Relaxed structures: Fm-3m CdO(100) on P42/mnm SnO2(100)

4 cells of CdO(100) on 3 of SnO2(100), with [001] along [010]; the film is strained by +2.2% and +1.0% in the plane and −1.3% along its normal. The learned potential PET-MAD placed the film on the substrate, for up to three pairs of terminations. DFT then relaxed up to 6 Å on each side of the interface, with the rest of the substrate held and the rest of the film rigid, and the same atoms of each slab alone.

The interface (40 Cd, 88 O and 24 Sn atoms), relaxed in r2SCAN+rVV10:
152
Lattice="0 4.7519 0 -9.6145 0 0 0 0 56" pbc="T T F"
O -6.41 1.725 7.166
O -3.206 1.725 7.166
O -0.001 1.725 7.166
Sn -8.013 2.321 8.2
Sn -4.808 2.321 8.2
Sn -1.603 2.321 8.2
O -6.41 3.425 9.06
O -3.205 3.425 9.06
O 0 3.425 9.06
O -8.013 0.973 9.717
O -4.809 0.973 9.717
O -1.604 0.973 9.717
Sn -6.411 0.005 10.602
Sn -3.206 0.005 10.602
Sn -0.001 0.005 10.602
O -8.013 3.822 11.51
O -4.809 3.822 11.51
O -1.604 3.822 11.51
O -6.41 1.451 12.061
O -3.205 1.451 12.061
O 0 1.451 12.061
Sn -8.012 2.376 12.974
Sn -4.807 2.376 12.974
Sn -1.602 2.376 12.974
O -6.41 3.3 13.898
O -3.205 3.3 13.898
O 0 3.3 13.898
O -8.012 0.923 14.427
O -4.807 0.923 14.427
O -1.602 0.923 14.427
Sn -6.41 0 15.35
Sn -3.205 0 15.35
Sn 0 0 15.35
O -8.012 3.828 16.274
O -4.807 3.828 16.274
O -1.602 3.828 16.274
O -6.41 1.452 16.803
O -3.205 1.452 16.803
O 0 1.452 16.803
Sn -8.012 2.376 17.726
Sn -4.807 2.376 17.726
Sn -1.602 2.376 17.726
O -6.41 3.3 18.65
O -3.205 3.3 18.65
O 0 3.3 18.65
O -8.012 0.923 19.178
O -4.807 0.923 19.178
O -1.602 0.923 19.178
Sn -6.41 0 20.102
Sn -3.205 0 20.102
Sn 0 0 20.102
O -8.016 3.807 20.978
O -4.8 3.81 21.009
O -1.605 3.817 21.002
O -6.382 1.414 21.579
O -3.207 1.446 21.59
O -0.027 1.414 21.588
Sn -8.013 2.343 22.401
Sn -4.776 2.398 22.52
Sn -1.632 2.427 22.505
O -6.444 3.354 23.247
O -9.577 3.363 23.291
O -3.202 3.417 23.419
O -7.979 1.065 24.016
O -1.603 1.111 24.047
O -4.851 1.039 24.073
Sn -9.597 4.747 24.737
Sn -6.402 4.604 24.778
Sn -3.23 0.075 25.071
O -4.868 3.703 25.681
O -8.028 3.989 25.813
O -1.469 4.061 25.83
O -3.534 0.884 26.932
Cd -4.046 2.901 27.731
Cd -1.564 0.556 27.937
Cd -8.905 3.002 27.902
Cd -6.649 0.526 27.995
O -6.422 2.852 28.035
O -8.887 0.679 28.083
O -1.612 2.907 28.166
O -6.316 0.543 30.236
O -4.073 2.943 30.154
Cd -8.91 0.598 30.309
Cd -4.033 0.564 30.285
O -1.757 0.557 30.302
Cd -6.439 2.926 30.267
Cd -1.666 2.939 30.31
O -8.807 2.985 30.307
O -8.858 0.57 32.578
Cd -6.454 0.57 32.578
O -4.05 0.57 32.578
Cd -1.647 0.57 32.578
Cd -8.858 2.946 32.578
O -6.454 2.946 32.578
Cd -4.05 2.946 32.578
O -1.647 2.946 32.578
Cd -8.858 0.57 34.902
O -6.454 0.57 34.902
Cd -4.05 0.57 34.902
O -1.647 0.57 34.902
O -8.858 2.946 34.902
Cd -6.454 2.946 34.902
O -4.05 2.946 34.902
Cd -1.647 2.946 34.902
O -8.858 0.57 37.225
Cd -6.454 0.57 37.225
O -4.05 0.57 37.225
Cd -1.647 0.57 37.225
Cd -8.858 2.946 37.225
O -6.454 2.946 37.225
Cd -4.05 2.946 37.225
O -1.647 2.946 37.225
Cd -8.858 0.57 39.548
O -6.454 0.57 39.548
Cd -4.05 0.57 39.548
O -1.647 0.57 39.548
O -8.858 2.946 39.548
Cd -6.454 2.946 39.548
O -4.05 2.946 39.548
Cd -1.647 2.946 39.548
O -8.858 0.57 41.871
Cd -6.454 0.57 41.871
O -4.05 0.57 41.871
Cd -1.647 0.57 41.871
Cd -8.858 2.946 41.871
O -6.454 2.946 41.871
Cd -4.05 2.946 41.871
O -1.647 2.946 41.871
Cd -8.858 0.57 44.194
O -6.454 0.57 44.194
Cd -4.05 0.57 44.194
O -1.647 0.57 44.194
O -8.858 2.946 44.194
Cd -6.454 2.946 44.194
O -4.05 2.946 44.194
Cd -1.647 2.946 44.194
O -8.861 0.569 46.498
Cd -6.454 0.568 46.506
O -4.054 0.569 46.498
Cd -1.647 0.568 46.506
Cd -8.858 2.944 46.506
O -6.457 2.945 46.498
Cd -4.051 2.944 46.506
O -1.65 2.945 46.498
Cd -8.853 0.57 48.802
O -6.452 0.571 48.815
Cd -4.046 0.57 48.802
O -1.645 0.571 48.815
O -8.856 2.947 48.815
Cd -6.449 2.946 48.802
O -4.049 2.947 48.815
Cd -1.642 2.946 48.802

The strained slab of Fm-3m CdO(100) alone (40 Cd and 40 O atoms), relaxed in r2SCAN+rVV10:
80
Lattice="0 4.7519 0 -9.6145 0 0 0 0 34.56" pbc="T T F"
O -8.858 0.587 6.857
Cd -6.451 0.586 6.869
O -4.051 0.587 6.857
Cd -1.643 0.586 6.869
Cd -8.854 2.962 6.869
O -6.454 2.963 6.857
Cd -4.047 2.962 6.869
O -1.647 2.963 6.857
Cd -8.857 0.585 9.161
O -6.455 0.587 9.169
Cd -4.05 0.585 9.161
O -1.647 0.587 9.169
O -8.858 2.963 9.169
Cd -6.453 2.961 9.161
O -4.051 2.963 9.169
Cd -1.646 2.961 9.161
O -8.857 0.587 11.466
Cd -6.454 0.587 11.466
O -4.05 0.587 11.466
Cd -1.646 0.587 11.466
Cd -8.857 2.963 11.466
O -6.454 2.963 11.466
Cd -4.05 2.963 11.466
O -1.646 2.963 11.466
Cd -8.857 0.587 13.789
O -6.454 0.587 13.789
Cd -4.05 0.587 13.789
O -1.646 0.587 13.789
O -8.857 2.963 13.789
Cd -6.454 2.963 13.789
O -4.05 2.963 13.789
Cd -1.646 2.963 13.789
O -8.857 0.587 16.112
Cd -6.454 0.587 16.112
O -4.05 0.587 16.112
Cd -1.646 0.587 16.112
Cd -8.857 2.963 16.112
O -6.454 2.963 16.112
Cd -4.05 2.963 16.112
O -1.646 2.963 16.112
Cd -8.857 0.587 18.435
O -6.454 0.587 18.435
Cd -4.05 0.587 18.435
O -1.646 0.587 18.435
O -8.857 2.963 18.435
Cd -6.454 2.963 18.435
O -4.05 2.963 18.435
Cd -1.646 2.963 18.435
O -8.857 0.587 20.758
Cd -6.454 0.587 20.758
O -4.05 0.587 20.758
Cd -1.646 0.587 20.758
Cd -8.857 2.963 20.758
O -6.454 2.963 20.758
Cd -4.05 2.963 20.758
O -1.646 2.963 20.758
Cd -8.857 0.587 23.081
O -6.454 0.587 23.081
Cd -4.05 0.587 23.081
O -1.646 0.587 23.081
O -8.857 2.963 23.081
Cd -6.454 2.963 23.081
O -4.05 2.963 23.081
Cd -1.646 2.963 23.081
O -8.861 0.586 25.386
Cd -6.454 0.585 25.394
O -4.054 0.586 25.386
Cd -1.647 0.585 25.394
Cd -8.857 2.961 25.394
O -6.457 2.962 25.386
Cd -4.05 2.961 25.394
O -1.65 2.962 25.386
Cd -8.853 0.587 27.69
O -6.452 0.588 27.703
Cd -4.045 0.587 27.69
O -1.645 0.588 27.703
O -8.856 2.963 27.703
Cd -6.449 2.963 27.69
O -4.048 2.963 27.703
Cd -1.642 2.963 27.69
